Relaxed structures from a DFT study of these cases:
- a 2-atom Pt cluster on Al(111)
- a single Pt adatom on Al(111)
- a 3-atom Pt cluster on Al(111)
- a 4-atom Pt cluster on Al(111)
- a 5-atom Pt cluster on Al(111)
- a 6-atom Pt cluster on Al(111)

They can include metastable forms and reference structures, such as a clean host or a free molecule. Learned potentials proposed many of the starting structures, and made any amorphous part.

A slab (Al64Pt5), relaxed in r2SCAN+rVV10 with the first 32 atoms held:
69
Lattice="11.284 0 0 5.642 9.7722 0 0 0 25.4" pbc="T T F"
Al 1.41 0.814 2
Al 4.232 0.814 2
Al 7.052 0.814 2
Al 9.874 0.814 2
Al 2.821 3.257 2
Al 5.642 3.257 2
Al 8.463 3.257 2
Al 11.284 3.257 2
Al 4.232 5.7 2
Al 7.052 5.7 2
Al 9.874 5.7 2
Al 12.694 5.7 2
Al 5.642 8.143 2
Al 8.463 8.143 2
Al 11.284 8.143 2
Al 14.105 8.143 2
Al 2.821 1.629 4.303
Al 5.642 1.629 4.303
Al 8.463 1.629 4.303
Al 11.284 1.629 4.303
Al 4.232 4.072 4.303
Al 7.052 4.072 4.303
Al 9.874 4.072 4.303
Al 12.694 4.072 4.303
Al 5.642 6.515 4.303
Al 8.463 6.515 4.303
Al 11.284 6.515 4.303
Al 14.105 6.515 4.303
Al 7.052 8.958 4.303
Al 9.874 8.958 4.303
Al 12.694 8.958 4.303
Al 15.516 8.958 4.303
Al 2.84 0.07 6.528
Al 4.241 2.523 6.507
Al 7.025 2.394 6.585
Al 9.83 2.385 6.625
Al 12.642 2.454 6.594
Al 8.475 4.845 6.566
Al 11.28 4.832 6.577
Al 5.646 4.938 6.636
Al 14.12 4.917 6.579
Al 7.057 7.335 6.603
Al 9.911 7.293 6.594
Al 12.673 7.295 6.584
Al 14.061 9.727 6.556
Al 4.251 7.326 6.684
Al 5.626 9.744 6.679
Al 11.306 9.751 6.667
Al 8.523 8.337 8.709
Al 4.213 1.097 8.75
Al 2.878 3.363 8.842
Al 1.595 0.958 8.887
Al 8.332 3.168 8.91
Al 5.654 3.346 8.88
Al 9.985 5.35 8.913
Al 7.243 5.623 8.916
Al 12.752 5.572 8.897
Al 13.948 8.066 8.878
Al 9.273 0.775 8.969
Al 11.283 3.122 9.023
Al 11.246 7.725 9.079
Al 4.238 5.768 9.195
Al 5.39 8.557 9.308
Al 6.665 0.555 9.53
Pt 11.081 1.165 10.443
Pt 8.871 6.772 10.444
Pt 10.196 9.304 10.481
Pt 5.978 6.656 10.594
Pt 7.397 9.085 10.731

A slab (Al64Pt5), relaxed in r2SCAN+rVV10 with the first 32 atoms held:
69
Lattice="11.284 0 0 5.642 9.7722 0 0 0 25.4" pbc="T T F"
Al 1.41 0.814 2
Al 4.232 0.814 2
Al 7.052 0.814 2
Al 9.874 0.814 2
Al 2.821 3.257 2
Al 5.642 3.257 2
Al 8.463 3.257 2
Al 11.284 3.257 2
Al 4.232 5.7 2
Al 7.052 5.7 2
Al 9.874 5.7 2
Al 12.694 5.7 2
Al 5.642 8.143 2
Al 8.463 8.143 2
Al 11.284 8.143 2
Al 14.105 8.143 2
Al 2.821 1.629 4.303
Al 5.642 1.629 4.303
Al 8.463 1.629 4.303
Al 11.284 1.629 4.303
Al 4.232 4.072 4.303
Al 7.052 4.072 4.303
Al 9.874 4.072 4.303
Al 12.694 4.072 4.303
Al 5.642 6.515 4.303
Al 8.463 6.515 4.303
Al 11.284 6.515 4.303
Al 14.105 6.515 4.303
Al 7.052 8.958 4.303
Al 9.874 8.958 4.303
Al 12.694 8.958 4.303
Al 15.516 8.958 4.303
Al 7.06 2.447 6.541
Al 4.229 2.452 6.538
Al 5.64 4.865 6.519
Al 11.293 4.853 6.52
Al 5.648 9.732 6.55
Al 5.637 0.013 6.567
Al 1.427 2.424 6.558
Al 9.875 2.427 6.561
Al 2.832 4.906 6.638
Al 8.46 4.862 6.563
Al 8.477 9.738 6.584
Al 14.096 9.759 6.559
Al 9.869 7.287 6.702
Al 12.686 7.316 6.659
Al 4.236 7.264 6.796
Al 7.068 7.277 6.78
Al 1.4 0.911 8.824
Al 9.893 0.922 8.821
Al 4.251 0.996 8.837
Al 7.075 1.016 8.835
Al 5.635 3.288 8.816
Al 11.312 3.14 8.9
Al 2.855 3.189 8.885
Al 8.444 3.213 8.932
Al 11.407 5.868 8.927
Al 5.841 5.873 9.024
Al 5.63 8.44 9.018
Al 14.187 8.49 8.976
Al 11.343 8.585 9.015
Al 8.418 5.872 9.089
Al 8.395 8.526 9.095
Al 14.569 5.817 9.422
Pt 9.908 4.439 10.388
Pt 12.789 4.426 10.409
Pt 9.912 7.248 10.422
Pt 12.819 7.215 10.431
Pt 11.337 5.824 12.169

A slab (Al64Pt5), relaxed in r2SCAN+rVV10 with the first 32 atoms held:
69
Lattice="11.284 0 0 5.642 9.7722 0 0 0 25.4" pbc="T T F"
Al 1.41 0.814 2
Al 4.232 0.814 2
Al 7.052 0.814 2
Al 9.874 0.814 2
Al 2.821 3.257 2
Al 5.642 3.257 2
Al 8.463 3.257 2
Al 11.284 3.257 2
Al 4.232 5.7 2
Al 7.052 5.7 2
Al 9.874 5.7 2
Al 12.694 5.7 2
Al 5.642 8.143 2
Al 8.463 8.143 2
Al 11.284 8.143 2
Al 14.105 8.143 2
Al 2.821 1.629 4.303
Al 5.642 1.629 4.303
Al 8.463 1.629 4.303
Al 11.284 1.629 4.303
Al 4.232 4.072 4.303
Al 7.052 4.072 4.303
Al 9.874 4.072 4.303
Al 12.694 4.072 4.303
Al 5.642 6.515 4.303
Al 8.463 6.515 4.303
Al 11.284 6.515 4.303
Al 14.105 6.515 4.303
Al 7.052 8.958 4.303
Al 9.874 8.958 4.303
Al 12.694 8.958 4.303
Al 15.516 8.958 4.303
Al 5.638 0 6.403
Al 0.094 0.011 6.533
Al 8.535 0.003 6.458
Al 4.197 2.494 6.473
Al 12.643 2.461 6.542
Al 12.772 7.261 6.527
Al 8.359 4.882 6.618
Al 7.074 7.4 6.632
Al 9.774 7.405 6.58
Al 7.022 2.46 6.669
Al 9.804 2.482 6.655
Al 5.633 4.942 6.704
Al 2.863 4.85 6.761
Al 11.204 4.896 6.784
Al 4.255 7.325 6.869
Al 2.874 0.096 7.116
Pt 11.268 6.809 8.537
Al 12.749 9.031 8.534
Al 5.181 1.205 8.626
Al 9.966 0.485 8.735
Al 2.645 2.745 8.943
Al 11.257 2.902 8.989
Al 6.671 8.992 9.038
Al 9.384 4.98 9.142
Al 6.838 6.306 9.104
Al 6.809 3.64 9.221
Al 4.337 5.08 9.284
Al 12.858 5.11 9.389
Al 9.184 7.767 9.611
Pt 3.054 0.407 9.657
Al 15.639 7.71 9.81
Al 9.013 2.398 10.323
Pt 4.733 2.842 10.3
Pt 11.183 9.161 10.422
Pt 14.062 9.592 10.489
Al 12.867 7.362 10.759
Al 6.596 1.474 11.188

A slab (Al64Pt5), relaxed in r2SCAN+rVV10 with the first 32 atoms held:
69
Lattice="11.284 0 0 5.642 9.7722 0 0 0 25.4" pbc="T T F"
Al 1.41 0.814 2
Al 4.232 0.814 2
Al 7.052 0.814 2
Al 9.874 0.814 2
Al 2.821 3.257 2
Al 5.642 3.257 2
Al 8.463 3.257 2
Al 11.284 3.257 2
Al 4.232 5.7 2
Al 7.052 5.7 2
Al 9.874 5.7 2
Al 12.694 5.7 2
Al 5.642 8.143 2
Al 8.463 8.143 2
Al 11.284 8.143 2
Al 14.105 8.143 2
Al 2.821 1.629 4.303
Al 5.642 1.629 4.303
Al 8.463 1.629 4.303
Al 11.284 1.629 4.303
Al 4.232 4.072 4.303
Al 7.052 4.072 4.303
Al 9.874 4.072 4.303
Al 12.694 4.072 4.303
Al 5.642 6.515 4.303
Al 8.463 6.515 4.303
Al 11.284 6.515 4.303
Al 14.105 6.515 4.303
Al 7.052 8.958 4.303
Al 9.874 8.958 4.303
Al 12.694 8.958 4.303
Al 15.516 8.958 4.303
Al 7.052 2.484 6.54
Al 9.872 2.482 6.536
Al 2.823 0.006 6.577
Al 4.239 2.438 6.613
Al 12.687 2.44 6.613
Al 2.821 4.871 6.555
Al 5.649 4.881 6.601
Al 8.464 4.91 6.603
Al 11.277 4.88 6.604
Al 4.244 7.339 6.65
Al 7.048 7.341 6.609
Al 9.882 7.341 6.61
Al 14.107 9.747 6.568
Al 5.697 9.75 6.581
Al 11.232 9.751 6.581
Al 12.683 7.339 6.653
Al 6.994 0.802 8.675
Al 9.943 0.804 8.675
Al 1.447 0.81 8.944
Al 4.207 0.808 8.947
Al 2.829 3.249 8.897
Al 8.47 3.42 8.915
Al 4.221 5.677 8.872
Al 12.719 5.679 8.876
Al 7.061 5.772 8.905
Al 9.875 5.772 8.906
Al 8.469 8.182 8.906
Al 5.523 3.353 8.998
Al 11.42 3.355 9.003
Al 14.111 7.988 9.078
Al 5.745 8.091 9.121
Al 11.192 8.089 9.129
Pt 7.04 2.312 10.496
Pt 9.899 2.314 10.496
Pt 12.694 9.207 10.602
Pt 15.53 9.207 10.599
Pt 8.472 0.954 12.291

A slab (Al64Pt5), relaxed in r2SCAN+rVV10 with the first 32 atoms held:
69
Lattice="11.284 0 0 5.642 9.7722 0 0 0 25.4" pbc="T T F"
Al 1.41 0.814 2
Al 4.232 0.814 2
Al 7.052 0.814 2
Al 9.874 0.814 2
Al 2.821 3.257 2
Al 5.642 3.257 2
Al 8.463 3.257 2
Al 11.284 3.257 2
Al 4.232 5.7 2
Al 7.052 5.7 2
Al 9.874 5.7 2
Al 12.694 5.7 2
Al 5.642 8.143 2
Al 8.463 8.143 2
Al 11.284 8.143 2
Al 14.105 8.143 2
Al 2.821 1.629 4.303
Al 5.642 1.629 4.303
Al 8.463 1.629 4.303
Al 11.284 1.629 4.303
Al 4.232 4.072 4.303
Al 7.052 4.072 4.303
Al 9.874 4.072 4.303
Al 12.694 4.072 4.303
Al 5.642 6.515 4.303
Al 8.463 6.515 4.303
Al 11.284 6.515 4.303
Al 14.105 6.515 4.303
Al 7.052 8.958 4.303
Al 9.874 8.958 4.303
Al 12.694 8.958 4.303
Al 15.516 8.958 4.303
Al 5.604 4.843 6.53
Al 5.654 0.003 6.57
Al 8.47 0.054 6.562
Al 1.398 2.422 6.576
Al 4.216 2.4 6.558
Al 7.065 2.46 6.598
Al 9.861 2.469 6.636
Al 8.485 4.88 6.594
Al 11.308 4.89 6.583
Al 14.077 4.889 6.609
Al 4.266 7.34 6.636
Al 9.891 7.35 6.612
Al 12.717 7.332 6.58
Al 7.063 7.377 6.614
Al 8.458 9.745 6.581
Al 16.922 9.77 6.604
Al 6.9 5.686 8.662
Al 14.123 8.299 8.804
Al 1.412 0.738 8.902
Al 4.181 0.697 8.874
Al 7.036 0.738 8.913
Al 9.89 0.891 8.936
Al 2.811 3.121 8.861
Al 5.533 3.158 8.863
Al 11.369 3.214 8.906
Al 4.203 5.497 8.878
Al 10.161 5.768 8.899
Al 11.38 8.153 8.891
Al 12.759 5.636 9.04
Al 8.657 3.534 9.12
Al 8.529 8.066 9.093
Al 5.585 8.221 9.164
Pt 8.391 5.997 10.442
Pt 7.074 2.51 10.511
Pt 14.283 6.737 10.524
Pt 5.662 6.302 10.671
Pt 7.013 4.552 12.046

A slab (Al64Pt5), relaxed in r2SCAN+rVV10 with the first 32 atoms held:
69
Lattice="11.284 0 0 5.642 9.7722 0 0 0 25.4" pbc="T T F"
Al 1.41 0.814 2
Al 4.232 0.814 2
Al 7.052 0.814 2
Al 9.874 0.814 2
Al 2.821 3.257 2
Al 5.642 3.257 2
Al 8.463 3.257 2
Al 11.284 3.257 2
Al 4.232 5.7 2
Al 7.052 5.7 2
Al 9.874 5.7 2
Al 12.694 5.7 2
Al 5.642 8.143 2
Al 8.463 8.143 2
Al 11.284 8.143 2
Al 14.105 8.143 2
Al 2.821 1.629 4.303
Al 5.642 1.629 4.303
Al 8.463 1.629 4.303
Al 11.284 1.629 4.303
Al 4.232 4.072 4.303
Al 7.052 4.072 4.303
Al 9.874 4.072 4.303
Al 12.694 4.072 4.303
Al 5.642 6.515 4.303
Al 8.463 6.515 4.303
Al 11.284 6.515 4.303
Al 14.105 6.515 4.303
Al 7.052 8.958 4.303
Al 9.874 8.958 4.303
Al 12.694 8.958 4.303
Al 15.516 8.958 4.303
Al 5.594 0.097 6.536
Al 11.187 4.811 6.494
Al 4.327 7.29 6.509
Al 12.626 7.288 6.511
Al 9.819 2.349 6.597
Al 7.044 2.415 6.602
Al 4.2 2.531 6.628
Al 12.672 2.453 6.571
Al 8.474 4.846 6.556
Al 5.663 4.906 6.58
Al 14.072 4.914 6.596
Al 7.098 7.325 6.633
Al 2.811 0.014 6.677
Al 9.847 7.327 6.749
Al 5.646 9.727 6.697
Al 14.077 9.723 6.672
Al 14.151 7.652 8.636
Al 12.187 5.579 8.725
Al 11.576 8.473 8.738
Al 1.488 1.042 8.938
Al 11.128 3.042 8.856
Al 5.766 3.413 8.855
Al 7.612 5.705 8.935
Al 4.154 1.177 8.992
Al 8.476 3.102 8.97
Al 2.87 3.588 9.069
Al 4.951 5.91 9.169
Al 6.632 8.234 9.182
Al 9.645 0.507 9.333
Al 9.13 7.713 10.074
Pt 14.034 5.749 10.24
Al 6.822 1.432 10.306
Al 9.902 5.016 10.282
Pt 15.838 8.04 10.322
Pt 13.345 8.983 10.528
Pt 11.422 6.843 10.632
Pt 10.655 9.546 10.676

A slab (Al64Pt5), relaxed in RPBE with the first 32 atoms held:
69
Lattice="11.4993 0 0 5.7497 9.9587 0 0 0 25.8846" pbc="T T F"
Al 1.437 0.83 2.038
Al 4.313 0.83 2.038
Al 7.187 0.83 2.038
Al 10.062 0.83 2.038
Al 2.875 3.319 2.038
Al 5.75 3.319 2.038
Al 8.624 3.319 2.038
Al 11.499 3.319 2.038
Al 4.313 5.809 2.038
Al 7.187 5.809 2.038
Al 10.062 5.809 2.038
Al 12.936 5.809 2.038
Al 5.75 8.298 2.038
Al 8.625 8.298 2.038
Al 11.499 8.298 2.038
Al 14.374 8.298 2.038
Al 2.875 1.66 4.385
Al 5.75 1.66 4.385
Al 8.625 1.66 4.385
Al 11.499 1.66 4.385
Al 4.313 4.15 4.385
Al 7.187 4.15 4.385
Al 10.062 4.15 4.385
Al 12.936 4.15 4.385
Al 5.75 6.639 4.385
Al 8.625 6.639 4.385
Al 11.499 6.639 4.385
Al 14.374 6.639 4.385
Al 7.187 9.129 4.385
Al 10.062 9.129 4.385
Al 12.936 9.129 4.385
Al 15.812 9.129 4.385
Al 2.895 0.069 6.646
Al 4.309 2.567 6.606
Al 7.15 2.444 6.667
Al 10.015 2.417 6.734
Al 12.867 2.487 6.712
Al 11.494 4.921 6.68
Al 5.75 5.04 6.728
Al 8.641 4.95 6.671
Al 14.38 5.007 6.678
Al 10.112 7.441 6.708
Al 12.913 7.445 6.689
Al 7.193 7.475 6.718
Al 14.334 9.922 6.686
Al 4.33 7.468 6.792
Al 5.738 9.923 6.803
Al 11.528 9.945 6.782
Al 4.307 1.119 8.901
Al 8.688 8.475 8.856
Al 8.455 3.239 8.994
Al 2.921 3.416 8.971
Al 5.749 3.411 8.987
Al 12.99 5.66 9.032
Al 14.21 8.213 9.026
Al 1.65 0.972 9.067
Al 10.177 5.42 9.063
Al 7.367 5.745 9.059
Al 9.403 0.802 9.176
Al 11.463 3.136 9.171
Al 4.302 5.867 9.304
Al 11.46 7.833 9.253
Al 5.496 8.734 9.45
Al 6.775 0.518 9.728
Pt 11.294 1.152 10.624
Pt 9.029 6.863 10.607
Pt 6.038 6.776 10.749
Pt 10.386 9.46 10.653
Pt 7.533 9.217 10.907

A slab (Al64Pt5), relaxed in PBEsol with the first 32 atoms held:
69
Lattice="11.3542 0 0 5.6771 9.833 0 0 0 25.558" pbc="T T F"
Al 1.419 0.819 2.012
Al 4.258 0.819 2.012
Al 7.096 0.819 2.012
Al 9.935 0.819 2.012
Al 2.838 3.277 2.012
Al 5.677 3.277 2.012
Al 8.516 3.277 2.012
Al 11.354 3.277 2.012
Al 4.258 5.735 2.012
Al 7.096 5.735 2.012
Al 9.935 5.735 2.012
Al 12.773 5.735 2.012
Al 5.677 8.194 2.012
Al 8.516 8.194 2.012
Al 11.354 8.194 2.012
Al 14.193 8.194 2.012
Al 2.838 1.639 4.33
Al 5.677 1.639 4.33
Al 8.516 1.639 4.33
Al 11.354 1.639 4.33
Al 4.258 4.097 4.33
Al 7.096 4.097 4.33
Al 9.935 4.097 4.33
Al 12.773 4.097 4.33
Al 5.677 6.556 4.33
Al 8.516 6.556 4.33
Al 11.354 6.556 4.33
Al 14.193 6.556 4.33
Al 7.096 9.014 4.33
Al 9.935 9.014 4.33
Al 12.773 9.014 4.33
Al 15.613 9.014 4.33
Al 2.858 0.08 6.549
Al 4.263 2.543 6.532
Al 7.063 2.405 6.618
Al 12.71 2.473 6.628
Al 8.534 4.872 6.594
Al 11.35 4.857 6.613
Al 14.204 4.947 6.612
Al 9.984 7.334 6.617
Al 12.748 7.343 6.624
Al 7.093 7.378 6.617
Al 14.144 9.786 6.603
Al 9.883 2.391 6.663
Al 5.678 4.967 6.657
Al 4.271 7.371 6.725
Al 11.379 9.811 6.704
Al 17.012 9.809 6.704
Al 8.563 8.372 8.704
Al 4.252 1.116 8.784
Al 1.628 0.968 8.92
Al 2.895 3.383 8.885
Al 5.687 3.373 8.925
Al 12.832 5.585 8.946
Al 7.291 5.658 8.916
Al 14.017 8.1 8.943
Al 9.27 0.776 9.043
Al 8.364 3.187 8.954
Al 10.05 5.341 8.967
Al 11.331 3.099 9.081
Al 4.271 5.807 9.236
Al 11.301 7.721 9.158
Al 5.422 8.616 9.293
Al 6.669 0.508 9.647
Pt 11.15 1.102 10.452
Pt 8.911 6.807 10.451
Pt 10.199 9.333 10.494
Pt 6.041 6.723 10.591
Pt 7.444 9.116 10.737

A slab (Al64Pt5), relaxed in RPBE with the first 32 atoms held:
69
Lattice="11.4993 0 0 5.7497 9.9587 0 0 0 25.8846" pbc="T T F"
Al 1.437 0.83 2.038
Al 4.313 0.83 2.038
Al 7.187 0.83 2.038
Al 10.062 0.83 2.038
Al 2.875 3.319 2.038
Al 5.75 3.319 2.038
Al 8.624 3.319 2.038
Al 11.499 3.319 2.038
Al 4.313 5.809 2.038
Al 7.187 5.809 2.038
Al 10.062 5.809 2.038
Al 12.936 5.809 2.038
Al 5.75 8.298 2.038
Al 8.625 8.298 2.038
Al 11.499 8.298 2.038
Al 14.374 8.298 2.038
Al 2.875 1.66 4.385
Al 5.75 1.66 4.385
Al 8.625 1.66 4.385
Al 11.499 1.66 4.385
Al 4.313 4.15 4.385
Al 7.187 4.15 4.385
Al 10.062 4.15 4.385
Al 12.936 4.15 4.385
Al 5.75 6.639 4.385
Al 8.625 6.639 4.385
Al 11.499 6.639 4.385
Al 14.374 6.639 4.385
Al 7.187 9.129 4.385
Al 10.062 9.129 4.385
Al 12.936 9.129 4.385
Al 15.812 9.129 4.385
Al 2.875 4.963 6.644
Al 2.875 0.005 6.662
Al 4.324 2.482 6.706
Al 7.188 2.527 6.656
Al 10.062 2.528 6.658
Al 12.925 2.482 6.707
Al 5.76 4.97 6.697
Al 8.625 4.999 6.703
Al 11.49 4.969 6.698
Al 7.178 7.479 6.705
Al 10.071 7.479 6.705
Al 5.802 9.933 6.696
Al 11.446 9.932 6.696
Al 14.374 9.92 6.692
Al 4.326 7.482 6.762
Al 12.922 7.482 6.761
Al 7.131 0.803 8.837
Al 10.114 0.802 8.837
Al 2.873 3.297 9.011
Al 4.294 5.776 8.984
Al 12.952 5.775 8.983
Al 7.19 5.88 9.028
Al 10.057 5.879 9.029
Al 8.623 8.329 9.027
Al 1.471 0.811 9.059
Al 4.275 0.811 9.057
Al 5.604 3.417 9.15
Al 8.623 3.503 9.083
Al 11.643 3.417 9.152
Al 14.372 8.103 9.25
Al 5.863 8.225 9.292
Al 11.383 8.225 9.293
Pt 7.154 2.368 10.66
Pt 10.092 2.367 10.661
Pt 12.921 9.345 10.776
Pt 15.824 9.344 10.776
Pt 8.623 0.963 12.462

A slab (Al64Pt5), relaxed in PBEsol with the first 32 atoms held:
69
Lattice="11.3542 0 0 5.6771 9.833 0 0 0 25.558" pbc="T T F"
Al 1.419 0.819 2.012
Al 4.258 0.819 2.012
Al 7.096 0.819 2.012
Al 9.935 0.819 2.012
Al 2.838 3.277 2.012
Al 5.677 3.277 2.012
Al 8.516 3.277 2.012
Al 11.354 3.277 2.012
Al 4.258 5.735 2.012
Al 7.096 5.735 2.012
Al 9.935 5.735 2.012
Al 12.773 5.735 2.012
Al 5.677 8.194 2.012
Al 8.516 8.194 2.012
Al 11.354 8.194 2.012
Al 14.193 8.194 2.012
Al 2.838 1.639 4.33
Al 5.677 1.639 4.33
Al 8.516 1.639 4.33
Al 11.354 1.639 4.33
Al 4.258 4.097 4.33
Al 7.096 4.097 4.33
Al 9.935 4.097 4.33
Al 12.773 4.097 4.33
Al 5.677 6.556 4.33
Al 8.516 6.556 4.33
Al 11.354 6.556 4.33
Al 14.193 6.556 4.33
Al 7.096 9.014 4.33
Al 9.935 9.014 4.33
Al 12.773 9.014 4.33
Al 15.613 9.014 4.33
Al 2.838 0.009 6.615
Al 4.267 2.447 6.649
Al 12.764 2.447 6.649
Al 7.095 2.507 6.562
Al 9.937 2.507 6.562
Al 2.839 4.896 6.579
Al 5.684 4.909 6.63
Al 8.516 4.946 6.629
Al 11.348 4.909 6.629
Al 7.088 7.384 6.641
Al 9.943 7.384 6.641
Al 5.744 9.804 6.609
Al 11.287 9.804 6.609
Al 14.192 9.788 6.57
Al 4.272 7.381 6.687
Al 12.759 7.381 6.687
Al 7.059 0.789 8.665
Al 9.97 0.788 8.665
Al 2.837 3.248 8.935
Al 4.239 5.701 8.904
Al 12.789 5.7 8.904
Al 7.099 5.806 8.948
Al 9.929 5.806 8.948
Al 8.514 8.236 8.947
Al 1.422 0.806 9.034
Al 4.251 0.806 9.033
Al 5.541 3.378 9.049
Al 11.486 3.377 9.047
Al 8.514 3.459 8.954
Al 14.191 8.001 9.129
Al 5.777 8.119 9.197
Al 11.252 8.119 9.195
Pt 7.079 2.293 10.498
Pt 9.949 2.293 10.498
Pt 12.777 9.28 10.617
Pt 15.606 9.279 10.618
Pt 8.514 0.959 12.288

A slab (Al64Pt6), relaxed in r2SCAN+rVV10 with the first 32 atoms held:
70
Lattice="11.284 0 0 5.642 9.7722 0 0 0 25.4" pbc="T T F"
Al 1.41 0.814 2
Al 4.232 0.814 2
Al 7.052 0.814 2
Al 9.874 0.814 2
Al 2.821 3.257 2
Al 5.642 3.257 2
Al 8.463 3.257 2
Al 11.284 3.257 2
Al 4.232 5.7 2
Al 7.052 5.7 2
Al 9.874 5.7 2
Al 12.694 5.7 2
Al 5.642 8.143 2
Al 8.463 8.143 2
Al 11.284 8.143 2
Al 14.105 8.143 2
Al 2.821 1.629 4.303
Al 5.642 1.629 4.303
Al 8.463 1.629 4.303
Al 11.284 1.629 4.303
Al 4.232 4.072 4.303
Al 7.052 4.072 4.303
Al 9.874 4.072 4.303
Al 12.694 4.072 4.303
Al 5.642 6.515 4.303
Al 8.463 6.515 4.303
Al 11.284 6.515 4.303
Al 14.105 6.515 4.303
Al 7.052 8.958 4.303
Al 9.874 8.958 4.303
Al 12.694 8.958 4.303
Al 15.516 8.958 4.303
Al 5.645 0.003 6.534
Al 8.468 0.003 6.535
Al 12.698 7.331 6.534
Al 2.818 0.021 6.598
Al 11.293 0.022 6.598
Al 1.414 2.445 6.621
Al 4.214 2.441 6.598
Al 7.055 2.438 6.569
Al 9.896 2.441 6.597
Al 5.62 4.874 6.621
Al 8.489 4.873 6.621
Al 11.301 4.873 6.598
Al 14.094 4.873 6.598
Al 9.882 7.334 6.569
Al 15.512 7.335 6.568
Al 7.054 7.359 6.621
Al 7.058 0.751 8.84
Al 7.056 5.703 8.829
Al 11.348 8.181 8.839
Al 14.053 8.18 8.84
Al 4.261 0.805 8.876
Al 9.856 0.805 8.876
Al 5.666 3.073 8.909
Al 8.447 3.072 8.909
Al 12.701 5.731 8.877
Al 4.084 5.815 8.907
Al 10.035 5.818 8.912
Al 5.474 8.224 8.909
Al 8.645 8.225 8.911
Al 1.417 0.883 8.98
Al 2.769 3.228 8.982
Al 11.346 3.23 8.979
Pt 4.312 4.119 10.562
Pt 9.803 4.119 10.561
Pt 7.058 8.874 10.562
Pt 7.057 4.075 10.657
Pt 5.646 6.519 10.657
Pt 8.466 6.517 10.656

A slab (Al64Pt6), relaxed in r2SCAN+rVV10 with the first 32 atoms held:
70
Lattice="11.284 0 0 5.642 9.7722 0 0 0 25.4" pbc="T T F"
Al 1.41 0.814 2
Al 4.232 0.814 2
Al 7.052 0.814 2
Al 9.874 0.814 2
Al 2.821 3.257 2
Al 5.642 3.257 2
Al 8.463 3.257 2
Al 11.284 3.257 2
Al 4.232 5.7 2
Al 7.052 5.7 2
Al 9.874 5.7 2
Al 12.694 5.7 2
Al 5.642 8.143 2
Al 8.463 8.143 2
Al 11.284 8.143 2
Al 14.105 8.143 2
Al 2.821 1.629 4.303
Al 5.642 1.629 4.303
Al 8.463 1.629 4.303
Al 11.284 1.629 4.303
Al 4.232 4.072 4.303
Al 7.052 4.072 4.303
Al 9.874 4.072 4.303
Al 12.694 4.072 4.303
Al 5.642 6.515 4.303
Al 8.463 6.515 4.303
Al 11.284 6.515 4.303
Al 14.105 6.515 4.303
Al 7.052 8.958 4.303
Al 9.874 8.958 4.303
Al 12.694 8.958 4.303
Al 15.516 8.958 4.303
Al 5.663 0.009 6.546
Al 12.678 7.333 6.535
Al 2.83 0.023 6.597
Al 8.47 0.003 6.605
Al 11.283 0.043 6.612
Al 1.426 2.448 6.6
Al 4.234 2.435 6.598
Al 7.087 2.43 6.598
Al 9.881 2.442 6.579
Al 5.624 4.862 6.607
Al 8.496 4.87 6.627
Al 11.278 4.886 6.57
Al 14.086 4.857 6.596
Al 9.881 7.328 6.604
Al 15.479 7.323 6.572
Al 7.072 7.353 6.58
Al 7.028 5.731 8.788
Al 12.653 5.691 8.844
Al 5.582 8.132 8.761
Al 4.292 0.835 8.89
Al 5.712 3.093 8.897
Al 11.295 3.275 8.876
Al 4.076 5.755 8.897
Al 13.933 8.078 8.886
Al 11.277 8.175 8.855
Al 8.604 8.281 8.919
Al 7.127 0.767 8.961
Al 1.451 0.918 8.983
Al 9.917 0.901 8.968
Al 2.732 3.248 8.991
Al 8.576 3.204 8.993
Al 9.984 5.665 9.023
Pt 15.406 8.894 10.536
Pt 4.313 4.064 10.563
Pt 7.092 4.146 10.601
Pt 8.424 6.552 10.582
Pt 6.948 8.913 10.571
Pt 5.571 6.511 10.711

A slab (Al64Pt6), relaxed in r2SCAN+rVV10 with the first 32 atoms held:
70
Lattice="11.284 0 0 5.642 9.7722 0 0 0 25.4" pbc="T T F"
Al 1.41 0.814 2
Al 4.232 0.814 2
Al 7.052 0.814 2
Al 9.874 0.814 2
Al 2.821 3.257 2
Al 5.642 3.257 2
Al 8.463 3.257 2
Al 11.284 3.257 2
Al 4.232 5.7 2
Al 7.052 5.7 2
Al 9.874 5.7 2
Al 12.694 5.7 2
Al 5.642 8.143 2
Al 8.463 8.143 2
Al 11.284 8.143 2
Al 14.105 8.143 2
Al 2.821 1.629 4.303
Al 5.642 1.629 4.303
Al 8.463 1.629 4.303
Al 11.284 1.629 4.303
Al 4.232 4.072 4.303
Al 7.052 4.072 4.303
Al 9.874 4.072 4.303
Al 12.694 4.072 4.303
Al 5.642 6.515 4.303
Al 8.463 6.515 4.303
Al 11.284 6.515 4.303
Al 14.105 6.515 4.303
Al 7.052 8.958 4.303
Al 9.874 8.958 4.303
Al 12.694 8.958 4.303
Al 15.516 8.958 4.303
Al 9.909 2.448 6.503
Al 7.013 2.474 6.501
Al 14.152 9.724 6.533
Al 2.846 0.015 6.585
Al 5.56 0 6.621
Al 1.408 2.437 6.631
Al 5.646 4.918 6.594
Al 8.465 4.93 6.603
Al 14.084 4.872 6.565
Al 9.865 7.323 6.634
Al 12.675 7.33 6.646
Al 15.521 7.344 6.648
Al 7.056 7.357 6.62
Al 5.709 9.736 6.589
Al 4.221 2.427 6.664
Al 11.253 4.863 6.66
Al 7.158 0.754 8.6
Al 10.055 0.844 8.691
Al 8.417 3.142 8.695
Al 2.852 3.283 8.941
Al 5.484 3.498 8.932
Al 12.668 5.642 8.909
Al 4.138 5.761 8.874
Al 6.894 5.949 8.938
Al 8.489 8.272 8.932
Al 1.649 0.848 8.951
Al 11.179 8 9.008
Al 11.446 3.272 9.089
Al 9.835 5.701 9.089
Al 14.01 7.998 9.09
Al 5.683 8.259 9.252
Al 4.616 0.834 9.749
Pt 6.699 2.215 10.473
Pt 9.778 2.35 10.543
Pt 8.151 4.673 10.452
Pt 12.432 9.262 10.59
Pt 15.288 9.312 10.626
Pt 8.232 1.054 12.283
